Relaxed surfaces of NiAl4Si2Cs2 (P-3m1)

Miller indices refer to the conventional cell with roughly a = 4.2 Å, c = 15.1 Å. A slab's termination, or an adsorbate's site, needn't be the most stable one. Unless it was free, the lattice is the bulk crystal's, which may come from another functional.

A (0001) slab (4 Al, 2 Cs, 1 Ni and 2 Si atoms), relaxed in r2SCAN+rVV10:
9
Lattice="4.1237 0 0 -2.0619 3.5712 0 0 0 27.94" pbc="T T F"
Cs 0 2.381 8.243
Si 2.062 1.19 10.721
Al 0 0 11.541
Al 2.062 1.19 13.238
Ni 0 0 13.97
Al 0 2.381 14.702
Al 0 0 16.399
Si 0 2.381 17.219
Cs 2.062 1.19 19.697
